Relaxed structures: Cu9Al4 with Pd on 14 of 36 Cu sites

The cell and atoms relaxed within their starting symmetry. The learned potential PET-MAD chose the sites of any additives.

The crystal (Al16Cu22Pd14), relaxed in r2SCAN:
{"group": "Cm", "cell": {"a": 12.395, "b": 12.513, "c": 8.878, "beta": 91.22}, "sites": [["Al", "2a", 0.1379, 0, 0.1319], ["Al", "2a", 0.1875, 0, 0.5363], ["Al", "2a", 0.3113, 0.5, 0.5342], ["Al", "2a", 0.3868, 0.5, 0.1215], ["Al", "4b", 0.0047, 0.1228, 0.8803], ["Al", "4b", 0.133, 0.3312, 0.1885], ["Al", "4b", 0.1703, 0.3627, 0.8166], ["Al", "4b", 0.3282, 0.1337, 0.8027], ["Al", "4b", 0.3604, 0.174, 0.1877], ["Al", "4b", 0.4949, 0.3127, 0.4699], ["Cu", "2a", 0.1057, 0.5, 0.6054], ["Cu", "2a", 0.1638, 0.5, 0.3361], ["Cu", "2a", 0.1732, 0, 0.8388], ["Cu", "2a", 0.3291, 0, 0.0156], ["Cu", "2a", 0.3336, 0.5, 0.8395], ["Cu", "2a", 0.3935, 0, 0.5975], ["Cu", "2a", 0.4982, 0, 0.1535], ["Cu", "2a", 0.4997, 0, 0.8395], ["Cu", "4b", 0.0035, 0.1691, 0.1698], ["Cu", "4b", 0.1694, 0.3289, 0.4958], ["Cu", "4b", 0.17, 0.1577, 0.3271], ["Cu", "4b", 0.3252, 0.1745, 0.4951], ["Cu", "4b", 0.3298, 0.3293, 0.0006], ["Cu", "4b", 0.496, 0.106, 0.3924], ["Cu", "4b", 0.4997, 0.1664, 0.6644], ["Pd", "2a", 0.0124, 0, 0.3489], ["Pd", "2a", 0.1853, 0.5, 0.0364], ["Pd", "2a", 0.3139, 0, 0.3153], ["Pd", "2a", 0.4989, 0.5, 0.6545], ["Pd", "4b", 0.1459, 0.1765, 0.6808], ["Pd", "4b", 0.1855, 0.1774, 0.0087], ["Pd", "4b", 0.3232, 0.3573, 0.3114], ["Pd", "4b", 0.3506, 0.3229, 0.6882], ["Pd", "4b", 0.4943, 0.182, 0.9676]]}
